Relaxed structures from a DFT study of trisilylamine adsorbed on 4H-SiC(0001), with one H on each top Si atom

They can include metastable forms and reference structures, such as a clean host or a free molecule. Learned potentials proposed many of the starting structures, and made any amorphous part.

A slab (C48H33NSi51), relaxed in r2SCAN+rVV10 with the first 36 atoms held:
133
Lattice="10.6518 0 0 -5.3259 9.2248 0 0 0 32" pbc="T T F"
H 0 0 5
H 5.326 0 5
H 2.663 1.537 5
H 7.989 1.537 5
H 0 3.075 5
H 5.326 3.075 5
H -2.663 4.612 5
H 2.663 4.612 5
H 0 6.15 5
H 5.326 6.15 5
H -2.663 7.687 5
H 2.663 7.687 5
C 0 0 6.098
C 5.326 0 6.098
C 2.663 1.537 6.098
C 7.989 1.537 6.098
C 0 3.075 6.098
C 5.326 3.075 6.098
C -2.663 4.612 6.098
C 2.663 4.612 6.098
C 0 6.15 6.098
C 5.326 6.15 6.098
C -2.663 7.687 6.098
C 2.663 7.687 6.098
Si 3.551 0 6.729
Si 8.877 0 6.729
Si 0.888 1.537 6.729
Si 6.213 1.537 6.729
Si -1.775 3.075 6.729
Si 3.551 3.075 6.729
Si 0.888 4.612 6.729
Si 6.213 4.612 6.729
Si -1.775 6.15 6.729
Si 3.551 6.15 6.729
Si -4.438 7.687 6.729
Si 0.888 7.687 6.729
C 3.551 0 8.617
C 8.877 0 8.617
C 0.888 1.537 8.617
C 6.214 1.537 8.617
C -1.775 3.075 8.617
C 3.551 3.075 8.617
C 0.888 4.612 8.617
C 6.214 4.612 8.617
C -1.775 6.15 8.617
C 3.551 6.15 8.617
C -4.438 7.687 8.617
C 0.888 7.687 8.617
Si 0 0 9.246
Si 5.326 0 9.246
Si 2.663 1.537 9.246
Si 7.989 1.538 9.246
Si 0 3.075 9.246
Si 5.326 3.075 9.246
Si -2.663 4.612 9.246
Si 2.663 4.612 9.246
Si 0 6.15 9.246
Si 5.326 6.15 9.246
Si -2.663 7.687 9.246
Si 2.663 7.687 9.246
C 0 0 11.13
C 5.326 0 11.129
C 2.663 1.537 11.13
C 7.989 1.538 11.13
C 0 3.075 11.13
C 5.326 3.075 11.129
C -2.663 4.612 11.13
C 2.663 4.612 11.129
C 0 6.15 11.129
C 5.326 6.15 11.129
C -2.663 7.688 11.129
C 2.663 7.688 11.13
Si 1.775 0 11.764
Si 7.101 0 11.764
Si -0.888 1.537 11.766
Si 4.438 1.537 11.763
Si 1.775 3.075 11.765
Si 7.101 3.075 11.765
Si -0.887 4.612 11.764
Si 4.438 4.612 11.762
Si 1.775 6.15 11.763
Si -3.55 6.15 11.763
Si -0.888 7.687 11.765
Si 4.438 7.687 11.765
C 1.775 0 13.656
C 7.101 0.001 13.656
C -0.888 1.538 13.659
C 4.438 1.537 13.654
C 1.776 3.075 13.658
C 7.1 3.075 13.658
C -0.887 4.612 13.656
C 4.438 4.613 13.652
C -3.55 6.15 13.655
C 1.775 6.15 13.654
C -0.888 7.687 13.658
C 4.438 7.686 13.658
Si 0 -0.001 14.275
Si 5.326 0.001 14.273
Si 2.664 1.536 14.272
Si 7.988 1.538 14.275
Si 0.001 3.075 14.275
Si 5.323 3.075 14.271
Si -2.663 4.614 14.273
Si 2.664 4.615 14.271
Si 0 6.149 14.274
Si 5.327 6.148 14.271
Si -2.663 7.687 14.274
Si 2.661 7.688 14.272
H 5.326 0.004 15.764
H 2.667 1.531 15.761
H 7.987 1.537 15.766
H 0.001 3.077 15.766
H 5.311 3.077 15.761
H -2.659 4.619 15.762
H 2.672 4.622 15.761
H 0.003 6.148 15.765
H 5.33 6.138 15.762
H -2.666 7.686 15.765
H 2.655 7.689 15.761
H -5.324 9.223 15.766
H 2.251 3.194 17.822
H 6.653 3.57 17.818
H 4.181 7.16 17.858
H 4.351 2.031 18.223
H 2.112 5.928 18.204
H 6.593 5.94 18.371
N 4.346 4.622 18.568
Si 3.461 3.13 18.675
Si 6.076 4.594 18.722
Si 3.501 6.136 18.684
H 3.029 2.842 20.069
H 6.5 4.27 20.11
H 3.446 6.635 20.083

A slab (C48H33NSi51), relaxed in r2SCAN+rVV10 with the first 36 atoms held:
133
Lattice="10.6518 0 0 -5.3259 9.2248 0 0 0 32" pbc="T T F"
H 0 0 5
H 5.326 0 5
H 2.663 1.537 5
H 7.989 1.537 5
H 0 3.075 5
H 5.326 3.075 5
H -2.663 4.612 5
H 2.663 4.612 5
H 0 6.15 5
H 5.326 6.15 5
H -2.663 7.687 5
H 2.663 7.687 5
C 0 0 6.098
C 5.326 0 6.098
C 2.663 1.537 6.098
C 7.989 1.537 6.098
C 0 3.075 6.098
C 5.326 3.075 6.098
C -2.663 4.612 6.098
C 2.663 4.612 6.098
C 0 6.15 6.098
C 5.326 6.15 6.098
C -2.663 7.687 6.098
C 2.663 7.687 6.098
Si 3.551 0 6.729
Si 8.877 0 6.729
Si 0.888 1.537 6.729
Si 6.213 1.537 6.729
Si -1.775 3.075 6.729
Si 3.551 3.075 6.729
Si 0.888 4.612 6.729
Si 6.213 4.612 6.729
Si -1.775 6.15 6.729
Si 3.551 6.15 6.729
Si -4.438 7.687 6.729
Si 0.888 7.687 6.729
C 3.551 0 8.617
C 8.877 0 8.617
C 0.888 1.537 8.617
C 6.214 1.537 8.617
C -1.775 3.075 8.617
C 3.551 3.075 8.617
C 0.888 4.612 8.617
C 6.214 4.612 8.617
C -1.775 6.15 8.617
C 3.551 6.15 8.617
C -4.438 7.687 8.617
C 0.888 7.687 8.617
Si 0 0 9.246
Si 5.326 0 9.246
Si 2.663 1.537 9.246
Si 7.989 1.537 9.246
Si 0 3.075 9.246
Si 5.326 3.075 9.246
Si -2.663 4.612 9.246
Si 2.663 4.612 9.246
Si 0 6.15 9.246
Si 5.326 6.15 9.246
Si -2.663 7.687 9.246
Si 2.663 7.687 9.246
C 0 0 11.129
C 5.326 0 11.13
C 2.663 1.537 11.129
C 7.989 1.538 11.13
C 0 3.075 11.129
C 5.326 3.075 11.13
C -2.663 4.612 11.129
C 2.663 4.613 11.129
C 0 6.15 11.129
C 5.326 6.15 11.129
C -2.663 7.687 11.129
C 2.663 7.688 11.129
Si 1.776 0 11.764
Si 7.102 0 11.764
Si -0.887 1.537 11.764
Si 4.439 1.537 11.764
Si 1.776 3.075 11.763
Si 7.101 3.075 11.764
Si -0.887 4.612 11.763
Si 4.439 4.612 11.764
Si -3.55 6.15 11.764
Si 1.775 6.15 11.763
Si -0.887 7.687 11.764
Si 4.439 7.687 11.764
C 1.776 -0.001 13.656
C 7.102 0.001 13.657
C -0.887 1.538 13.657
C 4.439 1.537 13.657
C 1.777 3.075 13.655
C 7.101 3.075 13.657
C -0.888 4.612 13.655
C 4.439 4.613 13.657
C -3.551 6.15 13.656
C 1.775 6.151 13.655
C -0.887 7.687 13.657
C 4.439 7.687 13.656
Si 0.001 0 14.274
Si 5.327 -0.001 14.274
Si 2.663 1.537 14.272
Si 7.99 1.538 14.274
Si 0.002 3.075 14.271
Si 5.326 3.075 14.274
Si -2.663 4.613 14.272
Si 2.663 4.614 14.271
Si 0 6.149 14.271
Si 5.326 6.15 14.274
Si -2.663 7.687 14.274
Si 2.664 7.688 14.272
H 0.001 0.001 15.765
H 2.662 1.533 15.761
H 7.991 1.538 15.765
H 0.008 3.077 15.762
H 5.325 3.076 15.765
H -2.665 4.616 15.761
H 2.658 4.618 15.762
H -0.002 6.143 15.762
H 5.326 6.15 15.765
H -2.662 7.686 15.765
H 2.668 7.688 15.761
H 0 9.223 15.765
H 3.015 3.201 17.872
H -1.392 3.49 17.875
H 1.06 7.164 17.875
H 0.905 2.027 18.182
H -1.354 5.906 18.181
H 3.134 5.924 18.176
N 0.896 4.619 18.548
Si 1.773 3.124 18.677
Si -0.838 4.606 18.678
Si 1.752 6.126 18.676
H 2.153 2.822 20.082
H -1.288 4.43 20.084
H 1.827 6.604 20.082
